Relaxed point defects in AsBiO4 (C2/c)

Each is one defect in a periodic cell, named by the atoms that it adds and removes. Nearby atoms may have rearranged, and its site needn't be the most stable one. Unless it was free, the lattice is the bulk crystal's, which may come from another functional.

Bi in place of one As atom (As11Bi13O48, charge -2), loosely relaxed in r2SCAN:
72
Lattice="4.358 -7.053 5.0568 4.358 7.053 5.0568 -2.7337 0 10.1203" pbc="T T T"
As 2.122 -1.233 2.526
As 2.2 3.584 2.638
O 1.293 0.252 3.417
O 2.381 -2.148 4.156
O 2.359 2.648 4.308
As 1.497 1.175 5.058
O 3.042 -4.189 5.333
O 3.146 0.49 5.304
O 3.201 5.281 5.326
O 0.634 -0.297 5.808
Bi 4.021 -1.275 6.279
Bi 3.993 3.461 6.296
Bi 3.995 -5.928 6.391
O 1.696 -2.592 6.654
O 1.702 2.097 6.698
O 4.939 0.425 7.285
O 4.902 -4.137 7.368
As 0.796 -1.236 7.478
O 4.872 5.041 7.5
As 0.874 3.584 7.587
O 2.481 4.364 7.668
O 2.452 -0.569 7.802
O 2.412 -5.13 7.884
O -0.112 0.124 8.142
O 5.656 -2.112 8.516
O 5.616 2.504 8.485
Bi 3.357 1.225 8.776
Bi 3.33 -3.429 8.889
Bi 3.36 5.94 8.875
O 1.34 2.802 9.114
O 1.002 -2.125 9.209
O 6.832 0.217 9.173
O 4.309 -0.515 9.838
O 4.151 4.123 9.844
O 4.206 -5.195 9.866
As 0.132 -3.525 10.128
As 5.922 -1.13 10.112
Bi 0.127 1.182 10.117
As 5.787 3.479 10.114
O 1.788 -4.17 10.394
O 2.198 0.544 10.44
O 1.781 5.232 10.375
O 4.972 -2.556 11.013
O -1.074 -0.45 11.118
O 4.877 2.132 11.054
Bi 2.702 -5.937 11.396
Bi 2.787 -1.223 11.419
Bi 2.572 3.445 11.362
O 6.093 -0.155 11.741
O 0.33 -2.611 11.759
O 0.378 2.223 12.099
O 3.532 5.091 12.341
O 3.582 -4.218 12.483
O 3.575 0.462 12.513
As 5.17 1.202 12.694
O 1.041 -5.166 12.773
O 1.038 -0.486 12.808
O 1.087 4.313 12.95
O 4.288 -2.093 13.531
O 4.251 2.557 13.581
Bi 1.828 -3.484 13.87
Bi 1.918 1.233 13.898
Bi 2.049 5.961 13.928
O 5.43 0.222 14.289
O 2.411 -5.256 14.843
O 2.832 -0.537 14.895
O 2.839 4.171 14.914
As 4.488 -1.182 15.162
O 3.619 -2.583 16.08
O 3.545 2.125 16.057
O 4.724 -0.209 16.765
As 3.805 1.145 17.653

Bi in place of one As atom (As11Bi13O48, charge -1, atomic moments summing to 0.9 μB), loosely relaxed in r2SCAN:
72
Lattice="4.358 -7.053 5.0568 4.358 7.053 5.0568 -2.7337 0 10.1203" pbc="T T T"
As 2.135 -1.228 2.543
O 1.286 0.236 3.424
O 2.387 -2.155 4.162
O 2.371 2.628 4.268
As 1.497 1.175 5.057
O 3.066 -4.199 5.324
O 3.143 0.495 5.311
O 3.186 5.272 5.326
O 0.623 -0.278 5.847
Bi 4.016 -1.278 6.281
Bi 3.994 3.468 6.294
Bi 3.976 -5.93 6.38
O 1.707 -2.595 6.658
O 1.708 2.114 6.691
O 4.931 0.442 7.289
O 4.896 -4.146 7.357
As 0.809 -1.233 7.496
O 4.876 5.081 7.457
As 6.543 -3.472 7.675
O 2.477 4.323 7.711
O 2.457 -0.558 7.813
O 2.421 -5.147 7.88
O -0.105 0.133 8.208
O 5.645 -2.109 8.512
O 5.613 2.513 8.487
Bi 3.38 1.226 8.785
Bi 3.337 -3.427 8.888
Bi 3.359 5.934 8.875
O 1.271 2.763 9.127
O 1.01 -2.131 9.206
O 6.814 0.217 9.179
O 4.284 -0.504 9.846
O 4.165 4.131 9.844
O 4.207 -5.199 9.86
As 0.128 -3.522 10.125
As 5.906 -1.132 10.113
Bi 0.124 1.179 10.116
As 5.803 3.481 10.113
O 1.781 -4.174 10.39
O 2.127 0.523 10.438
O 1.779 5.217 10.378
O 4.965 -2.549 11.007
O 4.895 2.132 11.048
O -1.009 -0.412 11.105
Bi 2.679 -5.93 11.382
Bi 2.776 -1.247 11.431
Bi 2.611 3.441 11.38
O 6.098 -0.162 11.739
O 0.336 -2.601 11.759
O 0.367 2.214 12.029
O 3.534 5.122 12.345
O 3.572 -4.211 12.455
O 3.567 0.47 12.483
As 5.217 -3.473 12.626
As 5.171 1.191 12.688
O 1.049 -5.174 12.805
O 1.047 -0.494 12.835
O 1.085 4.28 12.947
O 4.283 -2.103 13.531
O 4.254 2.556 13.573
Bi 1.845 -3.463 13.86
Bi 1.941 1.227 13.911
Bi 2.008 5.964 13.912
O 5.429 0.218 14.288
O 2.487 -5.231 14.848
O 2.839 -0.532 14.899
O 2.842 4.186 14.912
As 4.491 -1.184 15.165
O 3.611 -2.575 16.086
O 3.548 2.13 16.059
O 4.722 -0.208 16.773
As 3.804 1.156 17.659

As in place of one O atom (As13Bi12O47, charge +1), loosely relaxed in r2SCAN:
72
Lattice="4.358 -7.053 5.0568 4.358 7.053 5.0568 -2.7337 0 10.1203" pbc="T T T"
As 1.552 0.992 2.997
O 2.286 2.543 3.817
O 2.355 -2.065 4.183
As 1.458 -3.467 5.041
O 3.078 -4.122 5.257
O 3.156 5.178 5.293
O 3.21 0.591 5.444
As 1.411 1.054 5.385
O 0.562 -0.342 6.036
Bi 3.792 -5.941 6.08
Bi 3.986 -1.213 6.327
Bi 4.123 3.489 6.418
O 1.716 -2.589 6.699
O 1.7 2.143 6.766
O 4.817 -3.906 7.162
O 4.917 5.276 7.33
O 4.931 0.492 7.378
As 0.825 -1.268 7.64
As 6.535 1.204 7.6
O 2.468 -5.191 7.8
O 2.471 -0.557 7.872
O 2.442 4.201 7.879
O -0.037 0.208 8.396
O 5.657 -2.016 8.476
O 5.584 2.612 8.466
Bi 3.243 5.964 8.814
Bi 3.362 -3.501 8.882
Bi 3.353 1.216 8.87
O 1.03 -2.182 9.234
O 6.79 0.264 9.245
O 1 2.578 9.254
O 4.28 -0.466 9.884
O 4.176 4.229 9.859
O 4.093 -5.198 10.002
As 0.112 1.086 10.029
As 5.893 -1.174 10.126
O 1.725 -4.241 10.37
O 1.79 0.496 10.356
O 1.82 5.276 10.38
O -0.726 -0.345 10.763
O 4.997 -2.552 11.021
O 4.931 2.162 11.006
Bi 2.699 -1.269 11.319
Bi 2.648 3.467 11.339
Bi 2.572 -5.918 11.468
O 0.372 -2.63 11.746
O 6.134 -0.205 11.746
O 0.142 1.91 11.749
O 3.51 -4.11 12.395
O 3.59 0.482 12.373
O 3.543 5.112 12.438
As -0.41 -1.264 12.597
As 5.185 1.208 12.621
As 5.148 -3.476 12.695
O 1.086 4.21 12.827
O 1.042 -5.125 12.922
O 1.324 -0.665 12.929
O 4.29 -2.08 13.557
O 4.246 2.528 13.551
Bi 2.088 1.197 13.913
Bi 2.048 5.912 13.934
Bi 2.043 -3.423 13.969
O 5.458 0.234 14.255
O 2.831 -5.255 14.817
O 2.839 4.137 14.92
O 2.918 -0.45 14.969
As 4.542 -1.101 15.175
As 4.482 3.48 15.165
O 3.666 -2.523 16.005
O 3.544 2.13 16.079
O 4.741 -0.169 16.809
As 3.75 -3.297 17.632

As in place of one O atom (As13Bi12O47, charge +3), loosely relaxed in r2SCAN:
72
Lattice="4.358 -7.053 5.0568 4.358 7.053 5.0568 -2.7337 0 10.1203" pbc="T T T"
O 1.328 0.075 3.372
O 2.479 2.864 4.145
O 2.43 -2.225 4.151
As 1.455 0.82 5.067
O 3.144 0.441 5.332
O 3.161 -4.214 5.378
O 3.156 5.308 5.36
O 0.501 -0.382 5.959
Bi 4.093 -1.26 6.297
Bi 3.919 3.455 6.323
Bi 4.137 -5.922 6.407
O 1.581 -2.609 6.674
O 1.724 2.136 6.909
O 4.903 0.443 7.348
O 4.896 5.12 7.319
O 5.02 -4.192 7.414
As 0.693 -1.098 7.609
As 6.505 1.173 7.575
O 2.392 -0.576 7.833
As 0.832 3.385 7.806
O 2.455 -5.28 7.94
O 2.448 4.16 7.937
Bi 2.676 -3.237 8.468
O -0.126 0.26 8.484
O 5.632 2.515 8.473
O 5.574 -2.182 8.626
Bi 3.266 1.192 8.828
Bi 3.328 5.87 8.818
O 0.902 -2.121 9.207
O 6.801 0.242 9.176
O 1.004 2.551 9.398
As 5.138 -3.758 9.666
O 4.245 4.147 9.835
O 4.23 -0.485 9.914
As 5.91 -0.993 10.143
As 5.875 3.45 10.065
As 0.127 1.1 10.159
O 1.698 -4.137 10.317
O 1.758 0.427 10.368
O 1.793 5.22 10.362
O 5.18 -2.556 11.043
O -0.788 -0.26 11.003
O 4.963 2.103 11.026
Bi 2.403 -5.92 11.291
Bi 2.653 -1.272 11.399
Bi 2.766 3.474 11.393
O 0.329 -2.622 11.718
O 6.083 -0.198 11.774
O 0.409 2.064 11.805
O 3.553 -4.193 12.345
O 3.516 0.473 12.399
O 3.462 5.24 12.418
As -0.399 3.522 12.469
As -0.553 -1.293 12.625
As 5.152 1.154 12.634
O 1.128 4.291 12.786
O 1.09 -5.211 12.863
O 1.102 -0.61 12.898
O 4.24 2.557 13.528
O 4.274 -2.184 13.554
Bi 1.99 -3.5 13.916
Bi 1.974 1.168 13.874
Bi 1.962 5.959 13.958
O 5.375 0.211 14.263
O 2.866 -0.547 14.912
O 2.76 4.138 14.894
O 2.868 -5.214 14.975
As 4.53 -1.184 15.121
As 4.356 3.487 15.213
O 3.587 -2.549 16.062
O 3.526 2.096 16.069
O 4.755 -0.165 16.758

As in place of one O atom (As13Bi12O47, charge +5), loosely relaxed in r2SCAN:
72
Lattice="4.358 -7.053 5.0568 4.358 7.053 5.0568 -2.7337 0 10.1203" pbc="T T T"
As 1.795 1.395 2.784
O 2.484 2.676 3.857
O 2.353 -2.085 4.118
O 2.868 0.55 5.174
O 3.109 -4.119 5.285
O 3.108 5.215 5.288
As 1.338 1.071 5.701
Bi 3.606 -6.048 5.951
O 0.478 -0.358 6.082
Bi 3.849 -1.187 6.191
Bi 4.039 3.559 6.43
O 1.763 -2.579 6.68
O 1.779 2.19 6.903
O 5.083 -4.247 7.28
O 4.842 0.544 7.256
O 4.938 5.346 7.345
As 6.471 1.195 7.573
As 0.849 -1.315 7.673
O 2.491 -5.256 7.799
O 2.437 -0.478 7.783
O 2.429 4.261 7.888
O 5.591 2.613 8.43
O 5.558 -1.994 8.464
O -0.047 0.123 8.479
Bi 3.358 -3.554 8.869
Bi 3.412 1.204 8.925
Bi 3.236 6.002 8.868
O 1.15 -2.226 9.247
O 6.652 0.262 9.245
O 1.006 2.6 9.291
O 4.431 -5.39 9.775
O 4.178 -0.567 9.902
O 4.193 4.238 9.852
As 0.164 1.092 10.025
As 5.824 3.572 10.072
As 5.805 -1.226 10.163
O 1.813 -4.282 10.329
O 1.796 0.464 10.331
O 1.786 5.299 10.385
O -0.719 -0.344 10.948
O 4.951 -2.614 11.033
O 4.957 2.151 11
Bi 2.647 3.481 11.295
Bi 2.664 -1.195 11.449
Bi 2.42 -5.992 11.458
O 0.451 -2.739 11.737
O 6.056 -0.215 11.744
O 0.276 1.996 11.699
O 3.567 -4.212 12.378
O 3.523 0.574 12.395
As -0.42 -1.433 12.49
O 3.585 5.064 12.496
As 5.176 1.208 12.617
As 5.134 -3.452 12.762
O 1.155 4.372 12.797
O 1.028 -5.201 12.934
O 0.968 -0.462 12.905
O 4.245 -2.095 13.575
O 4.27 2.552 13.556
Bi 2.117 -3.526 13.98
Bi 2.253 1.357 14.037
Bi 2.183 5.93 13.995
O 5.411 0.238 14.249
O 2.853 -5.349 14.855
O 2.844 -0.497 14.875
O 2.898 4.156 14.97
As 4.492 -1.098 15.162
As 4.54 3.464 15.155
O 3.601 2.097 16.012
O 3.598 -2.496 16.055
O 4.692 -0.161 16.784
As 3.854 -3.096 17.711

As in place of one O atom (As13Bi12O47, charge +7), loosely relaxed in r2SCAN:
72
Lattice="4.358 -7.053 5.0568 4.358 7.053 5.0568 -2.7337 0 10.1203" pbc="T T T"
As 2.113 -1.521 2.638
As 2.275 1.32 2.705
O 1.062 0.118 2.805
O 2.646 2.586 3.845
O 2.379 -2.11 4.228
O 2.807 0.496 5.085
O 3.073 5.156 5.192
O 3.15 -4.139 5.349
As 1.292 1.038 5.661
Bi 3.639 -6.085 6.036
O 0.426 -0.378 6.066
Bi 3.835 -1.182 6.195
Bi 3.915 3.459 6.244
O 1.755 -2.609 6.704
O 1.763 2.173 6.835
O 4.869 0.581 7.185
O 5.236 -4.408 7.311
O 4.88 5.059 7.268
As 0.847 -1.315 7.646
As 6.512 1.182 7.595
O 2.415 -0.436 7.723
O 2.433 4.259 7.741
O 2.523 -5.314 7.822
O 5.523 -2.051 8.419
O -0.089 0.096 8.493
O 5.651 2.567 8.482
Bi 3.422 -3.587 8.842
Bi 3.496 1.236 8.847
Bi 3.251 5.921 8.832
O 6.655 0.218 9.215
O 1.094 2.721 9.183
O 1.165 -2.138 9.25
As 0.309 1.289 9.747
O 4.376 -5.362 9.807
O 4.232 4.176 9.841
O 4.162 -0.562 9.861
As 0.218 -3.452 10.113
As 5.801 -1.207 10.104
O 1.765 0.472 10.236
As 5.838 3.477 10.153
O 1.774 5.241 10.339
O 1.847 -4.124 10.4
O 4.897 -2.608 10.949
O 4.986 2.103 11.013
Bi 2.384 -5.979 11.323
Bi 2.701 3.459 11.309
Bi 2.664 -1.14 11.407
O 0.425 2.046 11.535
O 6.053 -0.253 11.711
O 0.42 -2.509 11.752
O 3.601 -4.275 12.414
O 3.531 0.616 12.399
O 3.575 5.066 12.481
As 5.133 -3.404 12.618
As 5.21 1.174 12.616
O 0.647 -0.194 12.73
O 1.099 4.345 12.732
O 1.079 -5.253 12.948
O 4.259 -2.079 13.491
O 4.36 2.583 13.572
Bi 2.046 5.915 13.845
Bi 2.154 -3.586 13.974
Bi 2.509 1.443 14.198
O 5.392 0.242 14.257
O 2.842 -0.544 14.813
O 2.952 -5.44 14.916
O 2.92 4.231 14.94
As 4.491 -1.154 15.121
O 3.56 -2.546 15.978
O 3.698 2.168 16.037
O 4.683 -0.187 16.756
As 3.794 -3.129 17.629

As in place of one O atom (As13Bi12O47, charge -1), loosely relaxed in r2SCAN:
72
Lattice="4.358 -7.053 5.0568 4.358 7.053 5.0568 -2.7337 0 10.1203" pbc="T T T"
As 1.527 0.59 3
O 2.371 -2.232 4.223
O 2.477 2.825 4.185
As 1.419 1.146 5.27
O 3.165 5.273 5.344
O 3.113 -4.151 5.389
O 3.195 0.562 5.447
O 0.587 -0.284 6.014
Bi 3.908 3.365 6.135
Bi 3.817 -6.006 6.169
Bi 4.077 -1.202 6.385
O 1.691 -2.593 6.73
O 1.662 2.131 6.736
O 4.919 -4.089 7.328
O 4.889 4.935 7.305
O 4.924 0.51 7.387
As 6.557 -3.403 7.633
As 0.824 -1.208 7.624
As 6.547 1.217 7.609
O 2.445 -5.241 7.827
O 2.433 4.151 7.81
O 2.465 -0.533 7.913
O -0.036 0.255 8.431
O 5.627 -2.025 8.489
O 5.615 2.525 8.557
Bi 3.333 -3.511 8.814
Bi 3.343 5.844 8.793
Bi 3.384 1.28 8.884
O 0.987 -2.173 9.235
O 6.791 0.238 9.22
O 1.031 2.581 9.181
O 4.267 -0.441 9.867
O 4.195 4.161 9.894
O 4.113 -5.146 9.984
As 5.877 -1.156 10.101
As 0.139 1.184 10.066
As 5.819 3.48 10.183
O 1.708 -4.266 10.326
O 1.8 0.575 10.419
O 1.762 5.232 10.363
O -0.685 -0.233 10.83
O 4.959 -2.529 11.024
O 4.924 2.099 11.04
Bi 2.656 -1.296 11.249
Bi 2.57 -5.923 11.42
Bi 2.552 3.493 11.426
O 0.363 -2.715 11.702
O 6.109 -0.215 11.748
O 0.408 2.31 11.654
O 3.477 -4.114 12.391
O 3.554 0.405 12.376
O 3.527 5.214 12.425
As 5.126 -3.477 12.672
As -0.522 -1.556 12.681
As 5.133 1.141 12.663
O 1.073 -5.141 12.946
O 1.299 -0.903 12.943
O 1.097 4.368 12.864
O 4.216 2.513 13.528
O 4.241 -2.119 13.58
Bi 1.735 1.058 13.735
Bi 2.059 -3.416 14.018
Bi 2.115 5.997 13.983
O 5.419 0.213 14.267
O 2.868 -5.186 14.908
O 2.82 4.142 14.877
O 2.864 -0.433 14.969
As 4.435 3.422 15.127
As 4.486 -1.111 15.196
O 3.575 -2.467 16.103
O 3.523 2.133 16.102
O 4.741 -0.137 16.799

As in place of one O atom (As13Bi12O47, charge -3), loosely relaxed in r2SCAN:
72
Lattice="4.358 -7.053 5.0568 4.358 7.053 5.0568 -2.7337 0 10.1203" pbc="T T T"
As 1.405 0.684 3.092
O 2.379 -2.176 4.138
O 2.445 2.78 4.663
O 3.033 -4.207 5.192
As 1.53 1.304 5.302
O 3.201 0.54 5.45
O 3.182 5.27 5.367
O 0.613 -0.219 6.003
Bi 3.835 -5.869 6.261
Bi 4.069 -1.252 6.292
Bi 3.973 3.369 6.294
O 1.692 -2.589 6.648
O 1.633 2.038 6.936
O 4.463 -3.951 7.185
O 4.904 5.099 7.283
O 4.947 0.435 7.38
As 0.82 -1.205 7.561
As 6.505 -3.442 7.688
O 2.503 -0.618 7.845
O 2.455 4.19 7.844
O 2.351 -5.197 7.857
O -0.037 0.258 8.437
O 5.587 2.527 8.482
O 5.596 -2.053 8.564
Bi 3.376 1.188 8.849
Bi 3.379 5.949 8.78
Bi 3.268 -3.429 8.85
O 0.97 -2.225 9.18
O 6.789 0.222 9.211
O 1.045 2.617 9.259
O 4.196 4.218 9.821
O 4.281 -0.47 9.922
O 4.169 -5.064 10.01
As 5.899 -1.168 10.135
As 0.225 1.069 10.107
As 5.799 3.534 10.09
O 1.848 0.284 10.176
O 1.682 -4.289 10.35
O 1.751 5.284 10.351
O -0.657 -0.372 10.824
O 4.898 2.135 10.997
O 4.992 -2.556 11.077
Bi 2.737 -1.344 11.332
Bi 2.504 3.51 11.342
Bi 2.641 -5.933 11.405
O 0.716 1.905 11.597
O 0.357 -2.689 11.711
O 6.075 -0.196 11.759
O 3.496 0.467 12.339
O 3.506 -4.158 12.437
O 3.529 5.234 12.392
As -0.494 -1.38 12.585
As 5.092 1.178 12.64
As 5.167 -3.495 12.721
O 1.111 -5.185 12.941
O 1.259 -0.774 12.888
O 1.16 4.298 12.917
O 4.255 -2.101 13.528
O 4.154 2.51 13.539
Bi 1.763 1.151 13.742
Bi 2.085 -3.476 14.036
Bi 2.086 5.958 13.995
O 5.365 0.23 14.244
O 2.851 -0.393 14.909
O 2.808 4.128 14.926
O 2.935 -5.208 15.023
As 4.43 3.432 15.144
As 4.466 -1.092 15.162
O 3.596 -2.431 16.006
O 3.539 2.112 16.106
O 4.739 -0.15 16.791
As 3.826 1.184 17.724

As in place of one O atom (As13Bi12O47, charge +2, atomic moments summing to 0.8 μB), loosely relaxed in r2SCAN:
72
Lattice="4.358 -7.053 5.0568 4.358 7.053 5.0568 -2.7337 0 10.1203" pbc="T T T"
As 1.56 1.296 2.886
O 2.383 2.654 3.834
O 2.35 -2.075 4.179
As 1.464 -3.471 5.034
O 3.099 -4.13 5.284
O 3.131 5.183 5.279
As 1.458 1.033 5.385
O 3.258 0.579 5.475
Bi 3.669 -6.025 6.006
O 0.575 -0.337 6.053
Bi 3.984 -1.224 6.33
Bi 4.057 3.492 6.396
O 1.718 -2.603 6.698
O 1.701 2.139 6.773
O 4.955 -4.066 7.281
O 4.893 5.264 7.312
O 4.944 0.477 7.387
As 0.843 -1.278 7.639
O 2.454 -5.206 7.767
O 2.476 -0.562 7.871
O 2.431 4.209 7.869
O -0.045 0.176 8.436
O 5.636 -1.968 8.457
O 5.6 2.609 8.462
Bi 3.251 5.967 8.821
Bi 3.305 -3.525 8.898
Bi 3.366 1.211 8.862
O 1.043 -2.19 9.243
O 6.762 0.272 9.27
O 0.996 2.574 9.263
O 4.069 -5.257 9.905
O 4.245 -0.488 9.898
O 4.176 4.221 9.852
As 0.126 1.094 10.036
As 5.854 -1.197 10.143
O 1.724 -4.255 10.365
O 1.794 0.502 10.352
O 1.815 5.273 10.365
O -0.712 -0.344 10.84
O 4.971 -2.578 11.009
O 4.929 2.151 10.996
Bi 2.673 3.465 11.333
Bi 2.59 -5.943 11.438
Bi 2.676 -1.234 11.367
O 6.099 -0.218 11.744
O 0.378 -2.66 11.752
O 0.18 1.941 11.76
O 3.516 -4.148 12.383
O 3.562 0.504 12.39
O 3.557 5.117 12.438
As -0.452 -1.317 12.552
As 5.163 1.214 12.629
As 5.143 -3.498 12.695
O 1.145 4.294 12.811
O 1.052 -5.156 12.924
O 1.188 -0.553 12.914
O 4.247 2.544 13.546
O 4.282 -2.103 13.556
Bi 2.125 5.926 13.947
Bi 2.058 -3.465 13.959
Bi 2.102 1.229 13.98
O 5.446 0.235 14.246
O 2.83 -5.285 14.843
O 2.9 -0.495 14.937
O 2.845 4.145 14.932
As 4.539 -1.1 15.165
As 4.48 3.477 15.165
O 3.654 -2.526 16.024
O 3.546 2.116 16.06
O 4.735 -0.17 16.798
As 3.826 -3.168 17.67
As 3.802 1.208 17.7

As in place of one O atom (As13Bi12O47, charge +4, atomic moments summing to 0.9 μB), loosely relaxed in r2SCAN:
72
Lattice="4.358 -7.053 5.0568 4.358 7.053 5.0568 -2.7337 0 10.1203" pbc="T T T"
As 2.182 -1.245 2.536
O 1.289 0.162 3.464
O 2.421 -2.189 4.162
O 2.471 2.782 4.165
As 1.546 0.85 5.155
O 3.161 -4.183 5.383
O 3.199 0.44 5.359
O 3.148 5.285 5.363
O 0.491 -0.303 5.956
Bi 4.127 -1.286 6.317
Bi 3.97 3.464 6.343
Bi 4.129 -5.915 6.395
O 1.556 -2.587 6.673
O 1.725 2.094 6.782
O 4.896 5.183 7.331
O 5.035 -4.194 7.422
O 4.92 0.424 7.365
As 0.685 -1.081 7.617
As 6.514 1.163 7.581
O 2.384 -0.566 7.826
As 0.807 3.385 7.761
O 2.446 -5.282 7.938
O 2.431 4.115 7.905
Bi 2.638 -3.238 8.461
O -0.153 0.252 8.497
O 5.643 2.524 8.465
O 5.583 -2.218 8.646
Bi 3.298 5.865 8.81
Bi 3.3 1.169 8.859
O 0.894 -2.113 9.209
O 6.799 0.235 9.193
O 1.028 2.508 9.319
As 5.143 -3.757 9.623
O 4.238 4.146 9.82
O 4.228 -0.512 9.92
As 0.129 1.102 10.144
As 5.872 3.464 10.054
As 5.912 -1.001 10.165
O 1.694 -4.122 10.326
O 1.755 0.416 10.359
O 1.777 5.194 10.353
O 5.148 -2.587 11.032
O -0.802 -0.223 11.046
O 4.966 2.101 11.016
Bi 2.379 -5.936 11.264
Bi 2.618 -1.274 11.411
Bi 2.79 3.474 11.398
O 0.317 -2.597 11.734
O 6.077 -0.215 11.788
O 0.442 2.069 11.764
O 3.549 -4.217 12.322
O 3.514 0.476 12.392
As -0.381 3.489 12.432
O 3.455 5.273 12.387
As 5.149 1.153 12.631
O 1.123 4.26 12.809
O 1.094 -5.23 12.866
O 1.091 -0.572 12.916
O 4.265 -2.2 13.543
O 4.243 2.561 13.529
Bi 1.986 -3.507 13.894
Bi 2.033 1.188 13.894
Bi 1.936 5.958 13.947
O 5.364 0.206 14.265
O 2.865 -0.561 14.913
O 2.764 4.148 14.898
O 2.874 -5.195 14.98
As 4.526 -1.199 15.113
As 4.358 3.504 15.232
O 3.583 -2.555 16.06
O 3.532 2.096 16.071
O 4.755 -0.181 16.762

As in place of one O atom (As13Bi12O47, charge +6, atomic moments summing to 0.9 μB), loosely relaxed in r2SCAN:
72
Lattice="4.358 -7.053 5.0568 4.358 7.053 5.0568 -2.7337 0 10.1203" pbc="T T T"
As 2.139 -1.544 2.62
O 1.426 0.176 2.766
O 2.266 2.621 3.88
O 2.338 -2.155 4.221
O 2.789 0.506 5.034
O 3.088 5.175 5.197
O 3.105 -4.216 5.256
As 1.25 1.097 5.569
O 0.446 -0.347 6.035
Bi 3.938 3.482 6.225
Bi 3.904 -5.937 6.251
Bi 3.928 -1.242 6.272
O 1.75 -2.616 6.702
O 1.736 2.178 6.792
O 4.827 -4.077 7.161
O 4.851 0.579 7.183
O 4.871 5.13 7.239
As 6.423 -3.312 7.473
As 0.828 -1.294 7.627
As 6.509 1.17 7.622
O 2.421 -0.449 7.73
O 2.438 4.238 7.748
O 2.499 -5.252 7.838
O 5.545 -2.025 8.381
O -0.094 0.126 8.479
O 5.597 2.545 8.469
Bi 3.418 -3.488 8.842
Bi 3.456 1.25 8.835
Bi 3.272 5.902 8.832
O 1.124 -2.099 9.249
O 6.707 0.214 9.191
O 1.073 2.717 9.18
O 4.268 -5.378 9.76
O 4.192 -0.501 9.848
As 0.261 1.304 9.757
O 4.204 4.152 9.843
As 0.209 -3.43 10.092
As 5.833 -1.163 10.07
As 5.821 3.459 10.149
O 1.795 5.22 10.344
O 1.816 -4.119 10.383
O 1.703 0.537 10.351
O 4.924 -2.577 10.938
O 4.949 2.099 11.007
Bi 2.378 -5.96 11.292
Bi 2.703 -1.183 11.395
Bi 2.675 3.444 11.355
O 0.196 2.089 11.633
O 0.379 -2.604 11.73
O 6.093 -0.241 11.708
O 3.581 -4.235 12.379
O 3.553 0.586 12.413
O 3.555 5.096 12.448
As 5.123 -3.389 12.602
As 5.249 1.145 12.569
O 0.934 -0.559 12.802
O 1.031 4.222 12.772
O 1.073 -5.246 12.928
As 0.169 1.133 13.18
O 4.269 -2.06 13.476
O 4.378 2.608 13.537
Bi 1.903 5.904 13.783
Bi 2.084 -3.561 13.936
O 5.387 0.241 14.273
Bi 2.661 1.438 14.271
O 2.912 -5.392 14.87
O 2.863 -0.568 14.856
O 2.902 4.225 14.91
As 4.511 -1.191 15.14
O 3.581 -2.577 15.948
O 3.723 2.166 16.084
O 4.692 -0.217 16.775

As in place of one O atom (As13Bi12O47, charge -2, atomic moments summing to 0.9 μB), loosely relaxed in r2SCAN:
72
Lattice="4.358 -7.053 5.0568 4.358 7.053 5.0568 -2.7337 0 10.1203" pbc="T T T"
As 1.355 0.618 3.068
O 2.393 -2.2 4.156
O 2.418 2.759 4.49
O 3.087 -4.159 5.302
As 1.5 1.28 5.266
O 3.196 0.547 5.42
O 3.172 5.269 5.35
O 0.607 -0.229 6.007
Bi 3.829 -5.946 6.191
Bi 3.934 3.377 6.237
Bi 4.041 -1.224 6.323
O 1.708 -2.575 6.679
O 1.657 2.077 6.859
O 4.691 -4.028 7.259
O 4.902 5.028 7.286
O 4.928 0.472 7.375
As 6.49 -3.409 7.647
As 0.819 -1.195 7.578
As 6.55 1.193 7.6
O 2.412 -5.214 7.839
O 2.451 4.17 7.837
O 2.487 -0.569 7.876
O -0.04 0.254 8.433
O 5.598 -2.042 8.533
O 5.612 2.526 8.516
Bi 3.284 -3.46 8.836
Bi 3.395 5.92 8.798
Bi 3.375 1.237 8.864
O 0.986 -2.197 9.201
O 6.779 0.229 9.216
O 1.036 2.595 9.232
O 4.27 -0.456 9.901
O 4.207 4.195 9.856
O 4.156 -5.083 9.999
As 5.885 -1.164 10.128
As 0.175 1.109 10.1
As 5.819 3.519 10.123
O 1.703 -4.271 10.342
O 1.833 0.418 10.287
O 1.747 5.253 10.379
O -0.682 -0.35 10.809
O 4.927 2.125 11.021
O 4.978 -2.538 11.059
Bi 2.705 -1.315 11.306
Bi 2.629 -5.93 11.41
Bi 2.512 3.489 11.363
O 0.537 2.046 11.623
O 0.371 -2.692 11.711
O 6.095 -0.2 11.756
O 3.503 -4.144 12.417
O 3.529 0.448 12.362
O 3.531 5.209 12.399
As -0.503 -1.426 12.602
As 5.158 -3.491 12.711
As 5.126 1.168 12.652
O 1.092 -5.172 12.94
O 1.251 -0.764 12.89
O 1.127 4.276 12.916
O 4.194 2.512 13.538
O 4.252 -2.112 13.559
Bi 1.813 1.128 13.765
Bi 2.061 -3.454 14.009
Bi 2.106 5.959 13.978
O 5.389 0.226 14.262
O 2.854 -0.428 14.933
O 2.818 4.128 14.903
O 2.892 -5.216 14.955
As 4.441 3.435 15.139
As 4.479 -1.107 15.181
O 3.583 -2.465 16.058
O 3.538 2.12 16.099
O 4.732 -0.156 16.801
